Relaxed structures: P-6m2 GaSe(0001) on I4/mmm Na4OI2(001)

5 cells of GaSe(0001) on 3 of Na4OI2(001), with [10-10] along [1-10]; the film is strained by +3.8% and −0.1% in the plane and −1.2% along its normal. The learned potential PET-MAD placed the film on the substrate, for up to three pairs of terminations. DFT then relaxed up to 6 Å on each side of the interface, with the rest of the substrate held and the rest of the film rigid, and the same atoms of each slab alone.

The interface (40 Ga, 18 I, 36 Na, 9 O and 40 Se atoms), relaxed in r2SCAN+rVV10:
143
Lattice="4.6013 4.6013 0 -9.2026 4.6013 0 0 0 67.2" pbc="T T F"
I -2.303 2.3 7.374
I 2.298 2.3 7.374
I -2.303 6.901 7.374
Na -4.6 4.6 7.571
Na 0.001 4.6 7.571
Na -4.6 9.201 7.571
O 0.004 0.003 9.806
Na -0.006 2.302 9.801
Na -6.895 4.606 9.797
O -4.597 4.604 9.806
Na -2.294 4.606 9.797
O 0.004 4.604 9.806
Na 2.307 4.606 9.797
Na -4.607 6.904 9.801
Na -0.006 6.904 9.801
Na 0 0 12.051
Na -4.601 4.601 12.051
Na 0 4.601 12.051
I -2.301 2.301 12.199
I 2.301 2.301 12.199
I -2.301 6.902 12.199
I 0 0 15.268
I -4.601 4.601 15.268
I 0 4.601 15.268
Na -2.301 2.301 15.416
Na 2.301 2.301 15.416
Na -2.301 6.902 15.416
Na -4.601 2.301 17.672
O -2.301 2.301 17.672
Na 0 2.301 17.672
O 2.301 2.301 17.672
Na -6.902 4.601 17.672
Na -2.301 4.601 17.672
Na 2.301 4.601 17.672
Na -4.601 6.902 17.672
O -2.301 6.902 17.672
Na -2.301 2.301 19.927
Na 2.301 2.301 19.927
Na -2.301 6.902 19.927
I 0 0 20.075
I -4.601 4.601 20.075
I 0 4.601 20.075
I -2.301 2.301 23.145
I 2.301 2.301 23.145
I -2.301 6.902 23.145
Na 0 0 23.292
Na -4.601 4.601 23.292
Na 0 4.601 23.292
O 0.004 0.005 25.541
Na -4.601 2.301 25.546
Na -0.001 2.301 25.537
Na -6.896 4.608 25.541
O -4.596 4.606 25.541
Na -2.3 4.601 25.537
O -0.004 4.597 25.542
Na 2.3 4.601 25.547
Na -4.595 6.908 25.541
Na 0.01 0.011 27.78
Na -4.59 4.612 27.78
Na -0.015 4.587 27.782
I 2.316 2.32 27.944
I -2.279 6.921 27.943
I -2.325 2.277 27.96
Se -4.749 2.567 31.408
Se -1.053 3.5 31.418
Se 2.613 4.407 31.408
Se -7.526 5.304 31.417
Se -3.853 6.231 31.418
Ga -0.444 1.353 32.539
Ga -3.201 4.11 32.538
Ga 0.489 5.044 32.544
Ga -5.978 6.871 32.532
Ga -2.286 7.781 32.532
Ga -0.442 1.355 34.972
Ga -3.201 4.113 34.971
Ga 0.483 5.038 34.975
Ga -5.967 6.874 34.967
Ga -2.283 7.791 34.967
Se -4.753 2.563 36.093
Se -1.072 3.484 36.093
Se 2.609 4.404 36.093
Se -7.513 5.324 36.093
Se -3.832 6.244 36.093
Se -0.445 1.35 39.325
Se -3.205 4.111 39.325
Se 0.476 5.031 39.325
Se -5.966 6.871 39.325
Se -2.285 7.792 39.325
Ga -2.579 1.979 40.451
Ga 1.103 2.899 40.451
Ga -5.339 4.739 40.451
Ga -1.658 5.66 40.451
Ga -4.419 8.42 40.451
Ga -2.577 1.977 42.883
Ga 1.105 2.897 42.883
Ga -5.337 4.738 42.883
Ga -1.656 5.658 42.883
Ga -4.417 8.419 42.883
Se -0.444 1.349 44.009
Se -3.205 4.11 44.009
Se 0.476 5.03 44.009
Se -5.966 6.871 44.009
Se -2.285 7.791 44.009
Se -4.752 2.564 47.245
Se -1.071 3.484 47.245
Se 2.61 4.404 47.245
Se -7.513 5.325 47.245
Se -3.832 6.245 47.245
Ga -0.443 1.353 48.373
Ga -3.204 4.114 48.373
Ga 0.477 5.034 48.373
Ga -5.965 6.875 48.373
Ga -2.284 7.795 48.373
Ga -0.442 1.352 50.806
Ga -3.202 4.112 50.806
Ga 0.479 5.033 50.806
Ga -5.963 6.873 50.806
Ga -2.282 7.793 50.806
Se -4.753 2.563 51.934
Se -1.072 3.484 51.934
Se 2.609 4.404 51.934
Se -7.513 5.324 51.934
Se -3.832 6.244 51.934
Se -0.445 1.35 55.166
Se -3.205 4.111 55.166
Se 0.476 5.031 55.166
Se -5.966 6.871 55.166
Se -2.285 7.792 55.166
Ga -2.576 1.979 56.295
Ga 1.105 2.9 56.295
Ga -5.337 4.74 56.295
Ga -1.656 5.66 56.295
Ga -4.417 8.421 56.295
Ga -2.576 1.981 58.737
Ga 1.105 2.901 58.737
Ga -5.337 4.741 58.737
Ga -1.656 5.662 58.737
Ga -4.417 8.422 58.737
Se -0.444 1.353 59.867
Se -3.204 4.113 59.867
Se 0.477 5.034 59.867
Se -5.965 6.874 59.867
Se -2.284 7.794 59.867

The strained slab of P-6m2 GaSe(0001) alone (40 Ga and 40 Se atoms), relaxed in r2SCAN+rVV10:
80
Lattice="4.6013 4.6013 0 -9.2026 4.6013 0 0 0 43.2" pbc="T T F"
Se -4.749 2.569 7.363
Se -1.069 3.491 7.362
Se 2.613 4.409 7.362
Se -7.512 5.331 7.364
Se -3.829 6.251 7.364
Ga -0.442 1.358 8.492
Ga -3.2 4.118 8.493
Ga 0.481 5.038 8.493
Ga -5.962 6.879 8.493
Ga -2.281 7.8 8.492
Ga -0.44 1.358 10.934
Ga -3.2 4.118 10.934
Ga 0.48 5.038 10.934
Ga -5.962 6.878 10.934
Ga -2.281 7.799 10.934
Se -4.75 2.568 12.064
Se -1.069 3.489 12.064
Se 2.612 4.409 12.064
Se -7.511 5.329 12.064
Se -3.83 6.25 12.064
Se -0.442 1.355 15.297
Se -3.203 4.116 15.297
Se 0.478 5.036 15.297
Se -5.964 6.877 15.297
Se -2.283 7.797 15.297
Ga -2.576 1.984 16.422
Ga 1.105 2.904 16.422
Ga -5.337 4.745 16.422
Ga -1.656 5.665 16.422
Ga -4.417 8.426 16.422
Ga -2.574 1.982 18.855
Ga 1.107 2.903 18.855
Ga -5.335 4.743 18.855
Ga -1.654 5.663 18.855
Ga -4.415 8.424 18.855
Se -0.442 1.355 19.98
Se -3.203 4.115 19.98
Se 0.478 5.036 19.98
Se -5.964 6.876 19.98
Se -2.283 7.797 19.98
Se -4.75 2.569 23.216
Se -1.069 3.49 23.216
Se 2.612 4.41 23.216
Se -7.511 5.33 23.216
Se -3.83 6.25 23.216
Ga -0.441 1.358 24.344
Ga -3.202 4.119 24.344
Ga 0.479 5.039 24.344
Ga -5.963 6.88 24.344
Ga -2.281 7.8 24.344
Ga -0.439 1.357 26.778
Ga -3.2 4.118 26.778
Ga 0.481 5.038 26.778
Ga -5.961 6.878 26.778
Ga -2.28 7.799 26.778
Se -4.75 2.568 27.905
Se -1.069 3.489 27.905
Se 2.612 4.409 27.905
Se -7.511 5.329 27.905
Se -3.83 6.25 27.905
Se -0.442 1.355 31.138
Se -3.203 4.116 31.138
Se 0.478 5.036 31.138
Se -5.964 6.877 31.138
Se -2.283 7.797 31.138
Ga -2.574 1.985 32.267
Ga 1.107 2.905 32.267
Ga -5.335 4.745 32.267
Ga -1.653 5.666 32.267
Ga -4.414 8.427 32.267
Ga -2.574 1.986 34.709
Ga 1.108 2.906 34.709
Ga -5.334 4.747 34.709
Ga -1.653 5.667 34.709
Ga -4.414 8.428 34.709
Se -0.441 1.358 35.838
Se -3.202 4.119 35.838
Se 0.479 5.039 35.838
Se -5.963 6.879 35.838
Se -2.282 7.8 35.838

The interface (40 Ga, 18 I, 36 Na, 9 O and 40 Se atoms), relaxed in r2SCAN+rVV10:
143
Lattice="4.6013 4.6013 0 -9.2026 4.6013 0 0 0 67.2" pbc="T T F"
I -2.303 2.3 7.377
I 2.298 2.3 7.377
I -2.303 6.901 7.377
Na -4.6 4.6 7.574
Na 0.001 4.6 7.574
Na -4.6 9.201 7.574
O 0.004 0.003 9.808
Na -0.006 2.302 9.804
Na -6.895 4.606 9.8
O -4.597 4.604 9.808
Na -2.294 4.606 9.8
O 0.004 4.604 9.808
Na 2.307 4.606 9.8
Na -4.607 6.904 9.804
Na -0.006 6.904 9.804
Na 0 0 12.054
Na -4.601 4.601 12.054
Na 0 4.601 12.054
I -2.301 2.301 12.201
I 2.301 2.301 12.201
I -2.301 6.902 12.201
I 0 0 15.271
I -4.601 4.601 15.271
I 0 4.601 15.271
Na -2.301 2.301 15.418
Na 2.301 2.301 15.418
Na -2.301 6.902 15.418
Na -4.601 2.301 17.674
O -2.301 2.301 17.674
Na 0 2.301 17.674
O 2.301 2.301 17.674
Na -6.902 4.601 17.674
Na -2.301 4.601 17.674
Na 2.301 4.601 17.674
Na -4.601 6.902 17.674
O -2.301 6.902 17.674
Na -2.301 2.301 19.93
Na 2.301 2.301 19.93
Na -2.301 6.902 19.93
I 0 0 20.078
I -4.601 4.601 20.078
I 0 4.601 20.078
I -2.301 2.301 23.147
I 2.301 2.301 23.147
I -2.301 6.902 23.147
Na 0 0 23.295
Na -4.601 4.601 23.295
Na 0 4.601 23.295
O 0.004 0.005 25.543
Na 0 2.301 25.539
Na -6.902 4.603 25.538
O -4.607 4.597 25.544
Na -2.307 4.595 25.543
O -0.005 4.597 25.544
Na 2.301 4.602 25.548
Na -4.601 6.903 25.548
Na -0.007 6.897 25.544
Na 0.013 0.015 27.783
Na -4.614 4.591 27.782
Na -0.011 4.59 27.782
I -2.319 2.28 27.949
I -2.323 6.884 27.949
I 2.322 2.324 27.953
Se 1.048 1.069 31.414
Se -5.353 2.941 31.423
Se -1.682 3.869 31.423
Se 1.979 4.765 31.408
Se -4.46 6.604 31.41
Ga -1.075 1.719 32.532
Ga 2.609 2.632 32.524
Ga -2.903 8.15 32.533
Ga -3.816 4.489 32.551
Ga -0.136 5.407 32.55
Ga -1.069 1.717 34.969
Ga 2.612 2.634 34.964
Ga -3.824 4.481 34.979
Ga -0.143 5.401 34.978
Ga -2.907 8.155 34.969
Se 1.065 1.087 36.094
Se -5.377 2.927 36.094
Se -1.696 3.847 36.094
Se 1.985 4.768 36.094
Se -4.457 6.608 36.094
Se -3.243 2.301 39.331
Se 0.438 3.221 39.331
Se 4.119 4.141 39.331
Se -6.004 5.062 39.331
Se -2.323 5.982 39.331
Ga 1.066 1.09 40.459
Ga -5.376 2.931 40.459
Ga -1.695 3.851 40.459
Ga 1.986 4.771 40.459
Ga -4.455 6.612 40.459
Ga 1.068 1.089 42.892
Ga -5.374 2.929 42.892
Ga -1.693 3.849 42.892
Ga 1.988 4.77 42.892
Ga -4.454 6.61 42.892
Se -3.243 2.3 44.02
Se 0.438 3.221 44.02
Se 4.119 4.141 44.02
Se -6.004 5.061 44.02
Se -2.323 5.981 44.02
Se 1.065 1.087 47.252
Se -5.377 2.928 47.252
Se -1.696 3.848 47.252
Se 1.985 4.768 47.252
Se -4.457 6.609 47.252
Ga -1.069 1.716 48.378
Ga 2.612 2.636 48.378
Ga -3.83 4.476 48.378
Ga -0.149 5.397 48.378
Ga -2.91 8.158 48.378
Ga -1.067 1.714 50.81
Ga 2.614 2.634 50.81
Ga -3.828 4.475 50.81
Ga -0.147 5.395 50.81
Ga -2.908 8.156 50.81
Se 1.065 1.087 51.936
Se -5.377 2.927 51.936
Se -1.696 3.847 51.936
Se 1.985 4.768 51.936
Se -4.457 6.608 51.936
Se -3.243 2.301 55.172
Se 0.438 3.221 55.172
Se 4.119 4.141 55.172
Se -6.004 5.062 55.172
Se -2.323 5.982 55.172
Ga 1.067 1.09 56.301
Ga -5.374 2.931 56.301
Ga -1.693 3.851 56.301
Ga 1.988 4.771 56.301
Ga -4.454 6.612 56.301
Ga 1.066 1.09 58.743
Ga -5.376 2.931 58.743
Ga -1.695 3.851 58.743
Ga 1.986 4.771 58.743
Ga -4.456 6.612 58.743
Se -3.244 2.303 59.873
Se 0.438 3.223 59.873
Se 4.119 4.143 59.873
Se -6.004 5.064 59.873
Se -2.323 5.984 59.873

The strained slab of P-6m2 GaSe(0001) alone (40 Ga and 40 Se atoms), relaxed in r2SCAN+rVV10:
80
Lattice="4.6013 4.6013 0 -9.2026 4.6013 0 0 0 43.2" pbc="T T F"
Se 1.059 1.083 7.361
Se -5.383 2.923 7.361
Se -1.702 3.843 7.361
Se 1.98 4.764 7.361
Se -4.462 6.604 7.361
Ga -1.073 1.711 8.49
Ga 2.608 2.631 8.49
Ga -3.834 4.472 8.49
Ga -0.153 5.392 8.49
Ga -2.914 8.153 8.49
Ga -1.074 1.709 10.931
Ga 2.607 2.63 10.931
Ga -3.835 4.47 10.931
Ga -0.154 5.39 10.931
Ga -2.914 8.151 10.931
Se 1.058 1.08 12.06
Se -5.384 2.921 12.06
Se -1.703 3.841 12.06
Se 1.978 4.761 12.06
Se -4.464 6.602 12.06
Se -3.25 2.295 15.296
Se 0.431 3.215 15.296
Se 4.112 4.135 15.296
Se -6.011 5.056 15.296
Se -2.33 5.976 15.296
Ga 1.059 1.084 16.424
Ga -5.383 2.924 16.424
Ga -1.702 3.845 16.424
Ga 1.979 4.765 16.424
Ga -4.462 6.605 16.424
Ga 1.061 1.082 18.858
Ga -5.381 2.923 18.858
Ga -1.7 3.843 18.858
Ga 1.981 4.763 18.858
Ga -4.461 6.604 18.858
Se -3.25 2.294 19.985
Se 0.431 3.214 19.985
Se 4.112 4.135 19.985
Se -6.011 5.055 19.985
Se -2.33 5.975 19.985
Se 1.058 1.081 23.218
Se -5.384 2.921 23.218
Se -1.703 3.841 23.218
Se 1.978 4.762 23.218
Se -4.464 6.602 23.218
Ga -1.076 1.709 24.344
Ga 2.605 2.63 24.344
Ga -3.837 4.47 24.344
Ga -0.156 5.39 24.344
Ga -2.916 8.151 24.344
Ga -1.074 1.708 26.776
Ga 2.607 2.628 26.776
Ga -3.835 4.469 26.776
Ga -0.154 5.389 26.776
Ga -2.915 8.15 26.776
Se 1.058 1.08 27.901
Se -5.384 2.921 27.901
Se -1.703 3.841 27.901
Se 1.978 4.761 27.901
Se -4.464 6.602 27.901
Se -3.25 2.295 31.138
Se 0.431 3.215 31.138
Se 4.112 4.135 31.138
Se -6.011 5.056 31.138
Se -2.33 5.976 31.138
Ga 1.061 1.084 32.267
Ga -5.381 2.924 32.267
Ga -1.7 3.845 32.267
Ga 1.981 4.765 32.267
Ga -4.461 6.605 32.267
Ga 1.059 1.084 34.709
Ga -5.383 2.925 34.709
Ga -1.702 3.845 34.709
Ga 1.979 4.765 34.709
Ga -4.463 6.606 34.709
Se -3.25 2.296 35.839
Se 0.431 3.217 35.839
Se 4.112 4.137 35.839
Se -6.011 5.057 35.839
Se -2.33 5.977 35.839
